Relaxed structures from a DFT study of interstitial H in amorphous In-Ga-Zn oxide (In:Ga:Zn = 2:2:1)

They can include metastable forms and reference structures, such as a clean host or a free molecule. Learned potentials proposed many of the starting structures, and made any amorphous part.

A periodic cell (Ga28HIn28O98Zn14, charge +1), relaxed in HSE06:
169
Lattice="12.855 0 0 0 12.855 0 0 0 12.855" pbc="T T T"
Ga 9.988 2.885 0.02
O 1.989 12.543 0.027
O 5.477 3.704 0.132
Ga 12.413 6.619 0.146
O 10.821 7.557 0.347
Zn 7.824 9.619 0.322
O 1.136 7.437 0.375
O 9.638 4.669 0.506
O 8.411 2.198 0.647
Ga 0.408 3.676 0.823
In 7.464 4.567 0.799
O 8.133 11.602 0.769
O 11.605 2.712 0.998
O 5.798 9.932 1.014
O 3.66 1.155 1.108
O 3.278 9.084 1.058
In 6.062 11.911 1.304
O 1.011 10.317 1.355
O 11.009 10.762 1.403
O 12.775 0.288 1.527
In 5.376 2.173 1.54
Ga 1.87 0.786 1.601
O 12.68 5.287 1.631
O 3.446 5.091 1.759
Ga 1.397 8.574 1.837
O 1.511 2.704 1.957
O 8.465 8.875 1.995
Zn 10.763 4.914 2.073
O 7.518 6.087 2.201
In 10.593 8.458 2.224
Ga 12.676 11.386 2.153
Ga 11.553 1.35 2.384
Ga 4.421 9.64 2.442
O 6.585 0.724 2.473
O 9.892 0.58 2.594
O 6.881 3.469 2.579
In 9.294 11.378 2.6
Ga 7.141 7.822 2.74
Ga 2.864 3.671 2.82
In 8.36 1.957 2.857
O 5.325 8.065 2.891
Zn 4.115 6.531 2.988
O 12.594 8.539 2.956
O 4.764 11.465 2.977
Zn 0.941 5.885 3.22
O 10.416 6.528 3.245
O 2.159 7.414 3.222
O 2.028 0.104 3.294
O 9.718 3.654 3.327
O 4.296 2.684 3.429
O 10.111 9.812 3.832
In 8.613 5.486 3.911
O 3.038 9.89 3.866
O 12.351 11.7 3.921
O 7.746 11.438 3.959
O 12.043 1.874 4.071
O 2.254 4.661 4.244
Ga 3.086 11.739 4.183
In 6.111 12.747 4.346
In 5.957 3.685 4.465
O 5.075 5.675 4.539
O 7.735 7.456 4.534
O 12.61 5.137 4.599
O 7.323 1.72 4.815
Ga 2.159 8.543 4.764
In 11.995 9.864 4.788
Ga 11.344 6.404 4.935
In 0.557 0.482 4.96
In 10.935 3.313 5.111
Zn 9.214 8.564 5.095
Zn 3.617 1.841 5.192
O 4.244 12.842 5.285
O 1.76 2.222 5.473
O 7.421 4.796 5.512
O 10.067 5.253 5.614
O 1.85 11.83 5.648
Ga 1.046 3.995 5.673
O 11.098 8.019 5.671
O 3.37 7.634 5.79
Ga 8.166 11.331 5.754
O 0.782 9.074 5.857
In 3.613 5.483 5.974
O 9.41 12.708 6.025
O 4.907 3.033 6.161
In 6.522 6.708 6.22
Ga 8.372 1.398 6.296
O 6.571 12.021 6.332
O 9.431 2.885 6.5
O 8.546 9.73 6.459
O 12.366 3.435 6.666
O 11.31 10.391 6.83
Zn 4.779 11.693 6.927
H 2.06 2.058 6.989
Ga 8.746 4.716 6.967
O 1.996 4.903 6.977
O 12.743 0.196 7.128
O 5.753 8.398 7.255
Ga 3.901 8.536 7.301
O 8.297 6.593 7.358
Ga 12.255 8.458 7.352
O 5.117 5.429 7.51
O 12.729 6.694 7.532
In 1.292 11.171 7.455
O 3.508 10.314 7.569
In 10.808 12.478 7.573
Ga 5.733 3.66 7.706
Ga 9.739 9.723 7.836
Zn 11.889 5.007 7.938
O 8.024 1.125 8.049
O 2.047 2.029 7.987
O 7.505 3.898 8.214
Zn 1.564 6.321 8.341
In 12.815 2.115 8.37
O 10.603 8.224 8.423
O 10.007 4.954 8.524
O 0.436 9.6 8.519
O 3.168 7.457 8.557
O 10.733 1.453 8.743
Ga 9.496 6.779 8.723
O 4.831 12.446 8.796
In 3.534 1.243 9.049
O 5.304 2.402 9.033
Ga 6.415 8.559 9.011
O 9.858 11.217 8.957
In 9.017 2.7 9.133
O 8.089 9.255 9.144
O 2.093 12.062 9.244
In 6.613 0.484 9.298
O 0.021 4.026 9.27
O 6.365 6.843 9.623
In 4.382 6.304 9.71
In 3.663 10.754 9.816
O 5.096 9.313 10.088
Ga 8.59 10.655 10.191
O 1.754 6.101 10.307
O 0.1 1.544 10.424
Ga 0.323 9.704 10.351
O 7.499 1.918 10.641
O 4.329 4.476 10.628
O 9.464 6.865 10.631
Zn 11.116 1.349 10.691
O 7.472 11.971 10.663
Ga 0.649 4.728 10.785
In 6.104 3.456 10.922
In 1.234 0.029 10.999
O 3.158 1.185 11.008
O 10.107 3.115 11.034
O 12.21 8.345 11.032
O 2.071 9.553 11.012
O 12.584 11.325 11.074
Zn 7.438 6.732 11.21
Zn 10.083 5.104 11.352
Zn 2.088 7.621 11.493
Ga 10.477 8.216 11.453
O 7.545 4.855 11.589
O 9.596 9.883 11.615
O 12.023 5.343 11.758
O 3.988 6.99 11.823
O 4.091 11.255 11.866
O 10.115 0.352 11.969
In 7.996 0.497 12.232
O 6.973 8.276 12.152
In 4.969 8.867 12.229
O 1.564 4.074 12.302
In 10.957 11.383 12.306
Ga 3.926 0.225 12.354
In 3.606 4.934 12.54
O 5.84 0.566 12.698
Zn 2.386 10.555 12.821

A periodic cell (Ga28HIn28O98Zn14, charge -1), relaxed in r2SCAN:
169
Lattice="12.855 0 0 0 12.855 0 0 0 12.855" pbc="T T T"
O 5.421 3.686 0.138
O 1.152 7.398 0.316
O 10.729 7.607 0.252
Zn 7.815 9.775 0.29
O 9.707 4.564 0.526
O 8.281 2.284 0.644
Ga 0.491 3.257 0.552
In 7.555 4.474 0.804
O 7.976 11.671 0.811
O 3.244 9.116 1.097
O 5.733 9.987 1.064
O 0.88 10.236 1.063
O 11.431 2.597 1.215
O 3.816 0.657 1.254
O 10.811 10.652 1.37
In 5.871 12.005 1.352
O 12.556 12.801 1.415
Ga 1.871 0.495 1.55
O 0.053 4.822 1.523
In 5.231 2.203 1.569
O 3.389 5.375 1.691
O 1.593 2.353 1.84
Ga 1.424 8.596 1.764
Zn 11.033 4.672 1.98
O 8.415 8.951 1.963
O 7.512 6.115 2.13
In 10.533 8.43 2.188
Ga 12.529 10.991 2.195
Ga 11.458 1.122 2.36
O 6.505 0.765 2.518
Zn 1.527 5.611 2.453
Ga 4.394 9.617 2.501
O 9.752 0.457 2.622
O 6.843 3.494 2.611
In 9.145 11.266 2.633
Ga 7.164 7.838 2.732
In 8.318 1.947 2.835
Zn 4.341 6.425 2.916
O 12.522 8.959 2.871
O 5.353 8.076 2.956
O 10.5 6.459 3.1
O 1.954 7.423 3.158
O 4.759 11.415 3.16
O 9.674 3.598 3.308
O 1.94 12.748 3.259
O 4.283 2.593 3.421
Ga 2.492 2.948 3.379
In 8.632 5.42 3.809
O 10.021 9.729 3.887
O 2.97 9.837 3.886
O 12.24 11.628 3.905
O 11.954 1.713 4.039
O 7.64 11.43 4.048
O 2.311 4.651 4.151
Ga 3.086 11.687 4.259
In 6.048 12.807 4.424
In 5.903 3.597 4.483
O 12.518 4.932 4.47
O 7.78 7.411 4.502
O 5.154 5.667 4.554
Ga 2.082 8.437 4.721
Ga 11.384 6.319 4.784
In 0.463 0.352 4.864
O 7.279 1.732 4.892
In 11.925 9.825 4.858
O 1.697 2.285 4.977
In 10.986 3.305 5.009
Zn 9.239 8.458 5.189
O 4.188 0.006 5.413
Ga 1.01 4.139 5.532
O 7.436 4.739 5.483
O 10.054 5.248 5.531
O 11.14 7.892 5.634
O 3.369 7.581 5.731
O 1.804 11.816 5.675
Ga 8.164 11.339 5.805
In 3.637 5.416 5.923
O 0.783 9.003 5.901
Zn 3.372 1.741 5.952
O 9.449 12.702 6.027
O 4.81 3.101 6.217
In 6.557 6.662 6.172
Ga 8.415 1.412 6.304
O 9.53 2.856 6.468
O 8.586 9.728 6.484
O 6.614 12.111 6.471
O 12.446 3.451 6.641
Ga 8.796 4.682 6.895
O 1.967 4.923 6.925
O 11.405 10.244 6.891
O 12.641 0.159 7.019
Zn 4.802 11.693 6.977
O 5.806 8.411 7.18
Ga 3.944 8.547 7.191
O 8.346 6.572 7.328
Ga 12.255 8.421 7.384
O 5.127 5.455 7.535
O 3.511 10.313 7.51
In 1.225 11.138 7.48
O 2.367 1.844 7.61
Ga 5.74 3.683 7.738
O 12.719 6.643 7.652
In 10.682 12.776 7.752
Ga 9.799 9.757 7.859
In 0.316 2.039 7.978
Zn 11.969 4.903 8.044
O 8.312 1.056 8.118
O 7.548 3.833 8.14
Zn 1.639 6.434 8.267
O 10.053 4.918 8.498
O 3.225 7.527 8.511
O 10.6 8.209 8.464
O 0.46 9.559 8.61
Ga 9.513 6.738 8.738
O 4.877 12.422 8.845
O 10.987 1.703 8.862
Ga 6.491 8.625 8.94
O 5.332 2.369 9.022
O 9.928 11.278 8.951
In 3.517 1.174 9.085
O 8.146 9.359 9.14
In 6.676 0.544 9.219
In 9.114 2.772 9.214
O 2.075 12.073 9.28
O 0.098 3.79 9.413
H 0.447 1.133 9.583
In 4.491 6.371 9.638
O 6.488 6.908 9.57
In 3.627 10.725 9.753
O 5.133 9.342 9.988
O 1.806 6.181 10.226
Ga 8.637 10.771 10.195
Ga 0.299 9.843 10.422
Zn 11.813 2.466 10.516
O 7.547 1.983 10.615
O 4.399 4.556 10.585
O 9.442 6.925 10.644
O 7.47 12.043 10.631
Ga 0.806 4.782 10.815
In 6.101 3.446 10.95
O 2.057 9.551 10.998
In 1.1 0.341 11.062
O 3.162 1.271 11.063
O 10.129 3.294 11.053
O 12.127 8.462 11.105
O 12.554 11.492 11.076
Zn 7.42 6.789 11.252
Ga 10.295 8.415 11.437
O 12.082 5.515 11.545
Zn 2.221 7.645 11.458
O 7.496 4.923 11.616
Zn 10.088 5.224 11.572
O 9.618 10.118 11.644
O 4.103 7.113 11.743
O 4.138 11.186 11.82
O 0.122 2.036 11.97
O 7.045 8.439 12.065
O 10.054 0.685 12.158
In 5.026 9.014 12.167
Ga 3.958 0.166 12.287
In 7.933 0.523 12.252
O 1.775 4.154 12.253
In 3.688 5.031 12.547
Ga 12.397 7.053 12.46
In 11.105 11.819 12.522
O 5.821 0.621 12.6
Ga 10.017 2.609 12.834
Zn 2.391 10.537 12.755
O 1.994 12.489 12.772

A periodic cell (Ga28HIn28O98Zn14, charge -1), relaxed in HSE06:
169
Lattice="12.855 0 0 0 12.855 0 0 0 12.855" pbc="T T T"
O 5.401 3.661 0.146
O 10.731 7.622 0.236
O 1.135 7.417 0.303
Zn 7.833 9.767 0.286
O 9.706 4.555 0.524
Ga 0.508 3.244 0.554
O 8.276 2.281 0.654
In 7.567 4.464 0.82
O 7.974 11.669 0.823
O 5.711 9.999 1.04
O 3.228 9.129 1.105
O 0.875 10.248 1.077
O 3.852 0.657 1.246
O 11.423 2.585 1.214
O 10.785 10.646 1.354
In 5.893 11.999 1.365
O 12.472 12.772 1.399
O 0.07 4.785 1.541
Ga 1.957 0.506 1.565
In 5.243 2.204 1.587
O 3.4 5.404 1.675
O 1.615 2.342 1.842
Ga 1.419 8.606 1.753
Zn 11.041 4.657 1.976
O 8.411 8.916 1.954
O 7.506 6.085 2.155
In 10.519 8.422 2.176
Ga 12.498 10.972 2.196
Ga 11.438 1.122 2.366
Zn 1.541 5.625 2.443
O 6.498 0.765 2.526
Ga 4.398 9.616 2.489
O 9.736 0.461 2.645
O 6.839 3.484 2.621
In 9.151 11.272 2.627
Ga 7.172 7.816 2.739
In 8.31 1.944 2.846
Zn 4.392 6.401 2.908
O 5.364 8.073 2.929
O 12.487 8.969 2.85
O 10.492 6.449 3.09
O 1.904 7.445 3.157
O 4.768 11.41 3.152
O 9.671 3.586 3.32
O 1.939 12.732 3.256
O 4.282 2.614 3.415
Ga 2.493 2.956 3.387
In 8.636 5.404 3.82
O 10.014 9.727 3.867
O 2.995 9.836 3.903
O 12.25 11.61 3.91
O 11.953 1.697 4.045
O 7.658 11.441 4.041
O 2.3 4.653 4.146
Ga 3.09 11.681 4.264
In 6.054 12.794 4.423
In 5.904 3.588 4.495
O 12.501 4.911 4.49
O 7.777 7.394 4.508
O 5.148 5.649 4.566
Ga 2.079 8.445 4.715
Ga 11.371 6.305 4.77
In 11.913 9.806 4.843
In 0.458 0.337 4.856
O 7.283 1.718 4.89
O 1.704 2.281 4.975
In 10.989 3.294 5.013
Zn 9.235 8.461 5.174
O 4.192 12.85 5.401
Ga 1.012 4.132 5.529
O 7.435 4.731 5.483
O 10.046 5.236 5.525
O 11.134 7.876 5.61
O 3.357 7.588 5.735
O 1.804 11.827 5.683
Ga 8.169 11.34 5.798
In 3.635 5.444 5.929
O 0.768 8.996 5.878
Zn 3.376 1.735 5.958
O 9.443 12.702 6.061
O 4.844 3.062 6.226
In 6.57 6.644 6.188
Ga 8.41 1.411 6.309
O 6.611 12.096 6.442
O 9.53 2.848 6.454
O 8.587 9.731 6.469
O 12.459 3.434 6.645
Ga 8.801 4.668 6.896
O 1.973 4.926 6.91
O 11.394 10.21 6.866
O 12.638 0.159 7.029
Zn 4.809 11.701 6.984
O 5.807 8.392 7.178
Ga 3.951 8.546 7.192
O 8.341 6.546 7.34
Ga 12.253 8.432 7.37
O 5.133 5.44 7.52
O 3.524 10.31 7.52
In 1.232 11.17 7.49
O 2.372 1.834 7.624
Ga 5.751 3.677 7.74
O 12.72 6.66 7.666
Ga 9.794 9.753 7.843
In 10.686 12.785 7.76
In 0.327 2.034 7.981
Zn 11.981 4.902 8.039
O 8.271 1.078 8.119
O 7.558 3.827 8.144
Zn 1.641 6.431 8.271
O 10.588 8.205 8.447
O 10.065 4.916 8.488
O 3.245 7.504 8.499
O 0.442 9.606 8.599
Ga 9.526 6.726 8.729
O 4.88 12.45 8.844
O 10.966 1.7 8.863
Ga 6.486 8.636 8.935
O 9.939 11.275 8.929
O 5.328 2.391 9.048
In 3.528 1.193 9.095
O 8.129 9.389 9.119
In 6.669 0.567 9.248
In 9.102 2.762 9.224
O 2.08 12.081 9.281
O 0.109 3.792 9.419
H 0.437 1.128 9.588
O 6.474 6.925 9.572
In 4.494 6.38 9.653
In 3.622 10.736 9.75
O 5.128 9.361 9.978
O 1.806 6.185 10.231
Ga 8.651 10.782 10.18
Ga 0.287 9.873 10.414
Zn 11.813 2.477 10.508
O 7.536 1.998 10.633
O 4.416 4.58 10.606
O 9.446 6.919 10.635
O 7.503 12.069 10.618
Ga 0.812 4.789 10.821
In 6.101 3.458 10.976
O 2.04 9.565 10.987
In 1.113 0.353 11.076
O 3.167 1.252 11.063
O 10.123 3.291 11.052
O 12.108 8.49 11.084
O 12.559 11.517 11.098
Zn 7.423 6.795 11.242
Ga 10.279 8.423 11.427
O 12.095 5.534 11.547
Zn 2.225 7.661 11.456
Zn 10.113 5.224 11.579
O 9.585 10.105 11.633
O 7.46 4.936 11.658
O 4.101 7.131 11.743
O 4.118 11.185 11.803
O 0.125 2.039 11.968
O 7.035 8.441 12.063
In 5.037 9.022 12.149
O 10.042 0.689 12.172
Ga 3.98 0.154 12.28
In 7.936 0.516 12.26
O 1.784 4.154 12.252
Ga 12.392 7.094 12.425
In 3.689 5.03 12.548
O 5.835 0.58 12.599
In 11.155 11.883 12.573
Ga 10.008 2.606 12.836
Zn 2.377 10.544 12.753
O 1.996 12.507 12.793

A periodic cell (Ga28HIn28O98Zn14, charge -1), relaxed in r2SCAN:
169
Lattice="12.855 0 0 0 12.855 0 0 0 12.855" pbc="T T T"
Ga 12.419 6.562 0.124
O 5.444 3.74 0.203
O 10.842 7.545 0.321
Zn 7.87 9.672 0.266
O 1.162 7.387 0.36
O 9.611 4.68 0.466
O 8.329 2.225 0.61
O 8.136 11.63 0.735
In 7.446 4.614 0.815
Ga 0.962 3.844 0.946
O 3.6 1.073 1.103
O 11.44 2.717 1.063
O 3.273 9.127 1.124
O 5.803 9.952 1.06
O 0.899 10.223 1.22
O 12.612 0.136 1.349
In 6.082 11.939 1.344
H 4.575 6.125 1.432
O 10.954 10.655 1.407
Ga 1.775 0.654 1.506
In 5.268 2.205 1.572
O 12.695 5.256 1.556
O 2.537 4.59 1.758
Ga 1.429 8.544 1.823
Zn 10.868 4.676 1.995
O 8.496 8.976 1.969
O 1.261 2.391 2.06
Ga 12.648 11.296 2.138
O 7.539 6.203 2.159
In 10.623 8.434 2.211
Ga 11.496 1.305 2.271
O 9.819 0.518 2.54
O 6.544 0.778 2.476
Ga 4.43 9.693 2.501
O 6.918 3.541 2.615
In 9.261 11.311 2.621
In 8.344 1.962 2.821
Ga 7.196 7.928 2.77
Zn 4.332 6.628 2.987
O 12.64 8.553 2.991
O 4.733 11.542 3.02
Zn 1.218 5.762 3.064
O 10.466 6.472 3.159
O 2.261 7.416 3.188
O 5.434 8.271 3.151
O 1.878 12.722 3.151
Ga 2.582 3.2 3.26
O 9.709 3.631 3.313
O 4.331 2.665 3.413
In 8.633 5.467 3.834
O 10.102 9.758 3.868
O 3.043 9.908 3.907
O 7.659 11.457 3.938
O 12.258 11.679 3.877
O 11.916 1.761 4.019
Ga 3.07 11.77 4.185
O 2.414 4.736 4.37
In 6.026 12.848 4.378
In 5.908 3.653 4.484
O 12.718 5.12 4.478
O 7.823 7.45 4.525
O 5.154 5.731 4.56
Ga 2.171 8.518 4.741
In 0.508 0.475 4.845
O 7.283 1.755 4.832
Ga 11.424 6.372 4.806
In 12.007 9.849 4.789
O 1.751 2.349 4.893
In 10.957 3.283 5.065
Zn 9.281 8.505 5.17
O 4.156 0.062 5.354
O 7.456 4.781 5.481
O 10.144 5.244 5.569
O 11.167 7.964 5.648
O 1.793 11.855 5.594
Ga 1.081 4.075 5.655
Ga 8.114 11.328 5.724
O 3.379 7.622 5.785
O 0.817 9.079 5.872
Zn 3.337 1.805 5.953
In 3.649 5.482 5.999
O 9.368 12.711 5.988
O 4.866 3.066 6.236
In 6.543 6.717 6.158
Ga 8.359 1.415 6.288
O 6.535 12.046 6.339
O 9.453 2.882 6.483
O 8.551 9.741 6.45
O 12.43 3.408 6.594
O 11.318 10.431 6.805
Ga 8.785 4.729 6.91
Zn 4.737 11.727 6.924
O 12.731 0.215 7.033
O 2.042 4.844 7.051
O 5.789 8.427 7.207
O 8.337 6.617 7.314
Ga 12.28 8.39 7.33
Ga 3.932 8.551 7.271
In 1.252 11.137 7.39
O 5.147 5.479 7.536
O 12.762 6.633 7.493
O 3.488 10.326 7.511
In 10.786 12.536 7.544
O 2.243 1.829 7.608
Ga 5.751 3.716 7.745
Ga 9.768 9.754 7.822
Zn 11.915 4.953 7.924
O 8.031 1.13 8.05
In 0.175 2.069 8.222
O 7.538 3.926 8.184
Zn 1.602 6.324 8.314
O 10.626 8.227 8.382
O 10.037 4.959 8.491
O 3.178 7.508 8.546
O 0.428 9.559 8.49
O 10.781 1.504 8.69
Ga 9.512 6.784 8.711
O 4.8 12.479 8.796
O 9.873 11.245 8.946
Ga 6.45 8.572 8.968
In 3.493 1.316 9.053
O 5.289 2.474 9.084
In 9.042 2.726 9.116
O 8.134 9.257 9.127
O 0.123 3.972 9.191
O 2.034 12.005 9.2
In 6.589 0.514 9.299
O 6.38 6.865 9.611
In 4.365 6.357 9.757
In 3.641 10.752 9.759
O 5.126 9.357 10.007
Ga 8.613 10.668 10.186
O 0.177 1.534 10.293
O 1.743 6.137 10.254
Ga 0.289 9.726 10.315
Zn 11.186 1.423 10.624
O 7.481 1.95 10.639
O 9.459 6.889 10.618
O 7.469 11.973 10.644
Ga 0.678 4.713 10.733
O 4.313 4.579 10.773
O 3.155 1.117 11.009
O 10.114 3.142 10.998
In 6.051 3.481 10.973
O 12.218 8.341 10.987
O 2.042 9.574 10.979
O 12.52 11.34 11.024
In 1.214 12.835 10.955
Zn 7.432 6.774 11.216
Zn 10.09 5.13 11.373
Zn 2.032 7.639 11.44
Ga 10.493 8.238 11.451
O 7.498 4.903 11.592
O 12.033 5.411 11.618
O 9.621 9.92 11.619
O 3.956 7.143 11.791
O 4.114 11.177 11.849
O 10.131 0.437 11.914
O 1.677 4.051 12.148
O 6.992 8.382 12.072
In 7.983 0.515 12.21
In 4.975 8.986 12.196
Ga 3.939 0.162 12.352
In 10.972 11.477 12.372
O 5.816 0.553 12.678
Ga 9.947 2.855 12.844
In 3.669 5.112 12.779
Zn 2.362 10.488 12.796
O 1.976 12.442 12.818

A periodic cell (Ga28HIn28O98Zn14, charge -1), relaxed in HSE06:
169
Lattice="12.855 0 0 0 12.855 0 0 0 12.855" pbc="T T T"
Ga 12.41 6.548 0.143
O 5.449 3.71 0.215
O 10.846 7.549 0.315
Zn 7.837 9.66 0.292
O 1.136 7.397 0.369
O 9.597 4.661 0.463
O 8.321 2.192 0.615
O 8.12 11.621 0.75
In 7.439 4.602 0.832
Ga 1.019 3.879 0.953
O 5.776 9.964 1.035
O 3.609 1.053 1.104
O 11.393 2.697 1.079
O 3.245 9.146 1.139
O 0.887 10.24 1.228
O 12.635 0.163 1.399
H 4.621 6.12 1.4
O 10.938 10.686 1.385
In 6.078 11.938 1.358
Ga 1.778 0.658 1.519
In 5.26 2.192 1.584
O 12.697 5.238 1.557
O 2.568 4.629 1.766
Ga 1.413 8.56 1.821
O 1.302 2.419 2.049
Zn 10.867 4.628 1.99
O 8.486 8.934 1.967
Ga 12.621 11.304 2.126
O 7.537 6.17 2.182
In 10.609 8.418 2.207
Ga 11.482 1.305 2.293
O 6.531 0.774 2.482
Ga 4.423 9.692 2.494
O 9.814 0.516 2.575
O 6.922 3.524 2.622
In 9.261 11.319 2.614
In 8.335 1.951 2.827
Ga 7.194 7.893 2.784
Zn 4.328 6.618 2.982
O 12.614 8.561 2.967
O 4.749 11.529 3.025
Zn 1.214 5.775 3.083
O 5.431 8.26 3.114
O 10.458 6.461 3.159
O 2.241 7.436 3.191
O 1.909 12.759 3.177
Ga 2.59 3.207 3.277
O 9.709 3.614 3.332
O 4.337 2.685 3.407
In 8.642 5.448 3.842
O 10.102 9.758 3.838
O 3.055 9.92 3.92
O 7.678 11.465 3.937
O 12.286 11.664 3.878
O 11.924 1.76 4.036
Ga 3.079 11.776 4.195
O 2.414 4.74 4.373
In 6.034 12.837 4.38
In 5.91 3.652 4.487
O 12.728 5.136 4.493
O 7.822 7.432 4.532
O 5.149 5.716 4.552
Ga 2.174 8.534 4.741
In 0.519 0.471 4.839
O 7.294 1.734 4.824
Ga 11.414 6.364 4.801
In 11.998 9.841 4.774
O 1.76 2.357 4.904
In 10.956 3.267 5.084
Zn 9.277 8.512 5.15
O 4.167 0.057 5.35
O 7.465 4.771 5.477
O 10.15 5.226 5.566
O 11.164 7.958 5.633
O 1.798 11.867 5.61
Ga 1.087 4.078 5.657
Ga 8.116 11.329 5.722
O 3.375 7.637 5.786
O 0.802 9.073 5.847
Zn 3.346 1.804 5.964
In 3.651 5.512 5.992
O 9.36 12.709 6.02
O 4.913 3.02 6.24
In 6.559 6.695 6.171
Ga 8.352 1.412 6.29
O 6.533 12.028 6.323
O 8.56 9.744 6.436
O 9.451 2.872 6.48
O 12.441 3.405 6.598
O 11.312 10.431 6.783
Ga 8.797 4.72 6.914
Zn 4.739 11.743 6.934
O 12.726 0.223 7.039
O 2.06 4.851 7.038
O 5.798 8.413 7.198
O 8.34 6.595 7.323
Ga 12.283 8.393 7.312
Ga 3.949 8.554 7.269
In 1.253 11.156 7.394
O 5.176 5.47 7.479
O 12.768 6.644 7.507
O 3.502 10.325 7.519
In 10.793 12.532 7.541
O 2.256 1.82 7.631
Ga 5.773 3.72 7.734
Ga 9.776 9.754 7.802
Zn 11.938 4.948 7.934
O 7.973 1.155 8.043
In 0.188 2.068 8.223
O 7.557 3.926 8.191
Zn 1.612 6.324 8.311
O 10.623 8.227 8.357
O 10.059 4.964 8.481
O 3.207 7.481 8.523
O 0.416 9.581 8.467
O 10.746 1.491 8.688
Ga 9.533 6.776 8.699
O 4.791 12.52 8.8
O 9.875 11.239 8.928
Ga 6.443 8.575 8.958
In 3.518 1.373 9.073
O 5.287 2.528 9.109
In 9.021 2.702 9.118
O 8.123 9.264 9.108
O 0.155 3.967 9.2
O 2.016 11.977 9.21
In 6.582 0.516 9.32
O 6.35 6.877 9.614
In 4.346 6.393 9.809
In 3.633 10.764 9.752
O 5.118 9.377 9.983
Ga 8.614 10.661 10.167
O 0.157 1.5 10.268
O 1.754 6.153 10.255
Ga 0.287 9.738 10.295
Zn 11.167 1.409 10.614
O 9.466 6.879 10.607
O 7.486 11.977 10.629
O 7.458 1.945 10.651
Ga 0.699 4.728 10.737
O 4.338 4.623 10.815
In 1.215 12.833 10.948
O 3.149 1.105 11.003
O 10.089 3.127 10.999
In 6.054 3.496 10.989
O 12.206 8.363 10.962
O 2.028 9.577 10.971
O 12.521 11.342 11.03
Zn 7.431 6.786 11.2
Zn 10.108 5.118 11.377
Ga 10.496 8.23 11.441
Zn 2.014 7.652 11.461
O 7.464 4.922 11.628
O 12.046 5.415 11.62
O 9.621 9.909 11.594
O 3.947 7.184 11.808
O 4.091 11.175 11.831
O 10.115 0.407 11.905
O 6.983 8.409 12.039
In 7.972 0.497 12.213
O 1.702 4.077 12.15
In 4.978 9.014 12.166
In 10.95 11.449 12.336
Ga 3.932 0.154 12.35
O 5.811 0.513 12.677
Ga 9.921 2.839 12.843
In 3.708 5.13 12.802
Zn 2.34 10.495 12.792
O 1.963 12.459 12.814
